Relaxed surfaces of NaCa2LaF8 (I4/mmm)

Miller indices refer to the conventional cell with roughly a = 5.5 Å, c = 11.2 Å. A slab's termination, or an adsorbate's site, needn't be the most stable one. Unless it was free, the lattice is the bulk crystal's, which may come from another functional.

A (112) slab (8 Ca, 32 F, 4 La and 4 Na atoms), relaxed in r2SCAN:
48
Lattice="6.8027 0 0 0 7.8029 0 0 0 26.8783" pbc="T T F"
F 5.546 2.074 7.788
F 2.258 3.901 7.835
F 5.546 5.729 7.788
F 2.437 0 7.898
La 6.748 3.901 8.626
Na 0.089 0 8.656
Ca 3.394 1.907 8.675
Ca 3.394 5.896 8.675
F 4.606 0 9.47
F 1.148 1.972 9.461
F 4.476 3.901 9.464
F 1.148 5.831 9.461
F 3.365 1.904 11.008
F 0.052 3.901 10.998
F 3.365 5.899 11.008
F 0.08 0 11.116
Ca 1.159 1.948 11.834
Na 4.554 3.901 11.833
Ca 1.159 5.855 11.834
La 4.579 0 11.855
F 2.297 0 12.626
F 2.231 3.901 12.605
F 5.743 1.947 12.664
F 5.743 5.856 12.664
F 1.15 1.954 14.214
F 1.15 5.849 14.214
F 4.661 0 14.273
F 4.595 3.901 14.252
Na 2.338 0 15.045
Ca 5.733 1.954 15.044
La 2.314 3.901 15.023
Ca 5.733 5.849 15.044
F 0.01 3.901 15.762
F 0.037 0 15.88
F 3.527 1.997 15.871
F 3.527 5.806 15.871
F 2.417 0 17.414
F 5.745 1.93 17.417
F 2.286 3.901 17.408
F 5.745 5.873 17.417
Ca 3.499 1.994 18.204
Na 0.001 3.901 18.222
Ca 3.499 5.809 18.204
La 0.144 0 18.253
F 4.635 0 19.043
F 4.456 3.901 18.98
F 1.346 1.828 19.09
F 1.346 5.975 19.09

A (111) slab (12 Ca, 48 F, 6 La and 6 Na atoms), relaxed in r2SCAN with the first 28 atoms held:
72
Lattice="7.8029 0 0 -3.9015 11.8085 0 0 0 26.7023" pbc="T T F"
F 1.967 1.358 11.518
F 5.836 1.358 11.518
F 0 7.257 11.533
F 3.901 7.267 11.502
Ca -1.951 8.534 11.963
Ca 1.951 8.534 11.963
F 1.935 3.902 12.408
F 5.868 3.902 12.408
F 0 9.811 12.393
F 3.901 9.801 12.423
La 0 5.26 12.883
Na 3.901 5.26 12.883
F 3.901 0.719 13.344
F 0 0.708 13.374
F -1.935 6.618 13.359
F 1.935 6.618 13.359
Ca 1.951 1.985 13.804
Ca 5.852 1.985 13.804
F 0 3.263 14.234
F -1.967 9.162 14.249
F 1.967 9.162 14.249
F 3.901 3.252 14.264
Na 0 10.519 14.725
La 3.901 10.519 14.725
F 1.935 0.069 15.2
F 5.868 0.069 15.2
F 0 5.978 15.185
F 3.901 5.968 15.215
F 3.901 8.258 7.746
F 0 8.558 7.788
Ca -1.934 9.653 8.406
Ca 1.934 9.653 8.406
F 3.901 10.778 8.489
F 2.057 5.083 8.721
F 5.746 5.083 8.721
F 0 11.012 8.709
La 3.901 6.415 9.247
Na 0 6.547 9.186
F 0 2.163 9.636
F 3.901 2.067 9.681
F -1.97 7.827 9.708
F 1.97 7.827 9.708
Ca 1.896 3.275 10.164
Ca 5.907 3.275 10.164
F -1.931 10.431 10.542
F 1.931 10.431 10.542
F 0 4.637 10.584
F 3.901 4.535 10.662
Na 0 0.081 10.785
La 3.901 0.034 10.997
Ca -1.949 7.218 15.714
Ca 1.949 7.218 15.714
F 1.979 2.605 16.06
F 5.824 2.605 16.06
F 0 8.55 16.107
F 3.901 8.503 16.071
La 3.901 3.986 16.543
Na 0 3.916 16.568
F 0 11.289 16.939
F 2.009 5.258 17.008
F 5.794 5.258 17.008
F 3.901 11.195 17.03
Ca 1.894 0.76 17.446
Ca 5.909 0.76 17.446
F 0 1.894 17.954
F 3.901 2.014 17.971
F -1.909 8.124 17.959
F 1.909 8.124 17.959
Na 3.901 9.301 18.247
La 0 9.418 18.285
F -1.787 10.816 18.92
F 1.787 10.816 18.92

A (213) slab (10 Ca, 40 F, 5 La and 5 Na atoms), relaxed in r2SCAN with the first 23 atoms held:
60
Lattice="6.8027 0 0 2.2376 12.1329 0 0 0 26.4729" pbc="T T F"
F 6.872 3.129 11.45
F 7.981 9.207 11.467
Ca 1.164 1.04 11.695
F 3.387 5.036 11.931
F 4.515 11.091 11.914
Na 4.565 2.922 12.209
F 5.744 0.807 12.487
F 6.853 6.886 12.503
Ca 1.164 4.804 12.723
F 2.259 2.715 12.967
F 3.387 8.769 12.95
La 4.565 6.685 13.236
F 5.744 4.602 13.523
F 6.872 10.656 13.506
Ca 7.966 8.567 13.75
F 1.149 0.431 13.986
F 2.277 6.485 13.969
Na 4.565 10.449 14.264
F 5.744 8.334 14.542
F 4.616 2.28 14.559
Ca 5.729 0.198 14.778
F 1.149 4.164 15.006
F 2.259 10.242 15.023
F 5.56 2.365 7.829
Na 6.485 0.343 8.343
F 2.325 4.065 8.385
F 5.557 5.755 8.693
F 4.419 0.055 8.869
Ca 3.483 2.082 8.862
F 1.217 1.707 9.208
La 6.807 3.889 9.187
F 2.445 7.783 9.371
Ca 3.418 5.782 9.718
F 4.563 3.65 9.987
F 5.578 9.626 9.952
Na 6.88 7.618 10.237
F 2.316 11.435 10.267
F 1.172 5.491 10.415
Ca 3.428 9.33 10.741
F 3.346 1.289 10.926
F 4.597 7.298 10.888
La 6.763 11.256 11.198
F 5.739 12.063 15.439
La 2.344 2.091 15.486
F 4.591 6.081 15.471
Ca 5.725 3.994 15.813
F 6.801 1.938 16.005
F 7.946 7.938 15.988
Na 2.241 5.809 16.359
F 4.583 9.717 16.425
F 3.552 3.826 16.51
Ca 5.708 7.621 16.804
F 7.846 11.545 17.046
F 6.687 5.62 17.07
La 2.336 9.548 17.358
F 2.599 1.166 17.58
F 3.515 7.529 17.604
Ca 5.657 11.27 17.652
F 6.815 9.246 18.105
F 3.774 10.645 18.751

A (101) slab (12 Ca, 48 F, 6 La and 6 Na atoms), relaxed in r2SCAN:
72
Lattice="6.8027 0 0 -2.3275 10.0869 0 0 0 30.4743" pbc="T T F"
Na 6.57 0.131 8.12
F 5.565 2.039 8.504
F -0.244 4.68 8.546
F 0.698 7.388 8.503
F 2.165 9.72 8.52
Ca -1.131 6.515 9.338
Ca 3.544 1.502 9.354
F 1.289 0.991 9.47
F 4.56 8.54 9.541
F 3.486 6.049 9.727
F 2.425 3.419 9.751
La 0.078 3.102 10.176
La 2.174 8.001 10.168
F 4.635 2.535 11.011
F -1.143 5.019 11.047
F -0.066 7.571 11.046
F 1.044 10.047 10.97
Ca -1.172 9.562 11.549
Ca 3.423 4.536 11.564
F 0.176 1.49 12.032
F 3.428 9.011 12.037
F 1.212 4.002 12.134
F 2.311 6.541 12.123
Na 4.621 0.972 12.792
Na 0.037 6.016 12.833
F 2.248 0.494 13.387
F 3.384 3.036 13.388
F 4.47 5.564 13.418
F -1.231 8.114 13.406
Ca 1.164 2.508 13.966
Ca 3.375 7.554 13.978
F 5.765 1.985 14.609
F 0.054 4.49 14.65
F 1.172 7.031 14.645
F 2.3 9.533 14.615
La 4.565 4.011 15.237
La 0 9.054 15.237
F 1.155 0.99 15.83
F 2.273 3.531 15.825
F 3.365 6.037 15.865
F 4.503 8.575 15.86
Ca 5.755 0.467 16.496
Ca 1.163 5.514 16.508
F 4.66 2.458 17.056
F -1.056 4.986 17.087
F 0.08 7.527 17.087
F 1.231 9.994 17.068
Na 2.291 2.005 17.641
Na 4.509 7.05 17.682
F 1.115 4.02 18.34
F 0.017 1.481 18.351
F 2.152 6.531 18.443
F 3.374 9.097 18.438
Ca 5.707 3.486 18.91
Ca 1.172 8.547 18.926
F 2.394 0.451 19.428
F 3.471 3.003 19.427
F 4.495 5.487 19.464
F -1.044 8.062 19.504
La 0.154 0.02 20.306
La 2.249 4.92 20.298
F 5.644 1.972 20.748
F -0.097 4.603 20.723
F 2.243 9.569 20.933
F 1.038 7.03 21.004
Ca 3.459 1.506 21.136
Ca -1.217 6.52 21.121
F 2.572 3.342 21.928
F 1.63 0.634 21.971
F 3.565 5.982 21.971
F 4.638 8.389 21.955
Na 2.56 7.891 22.354
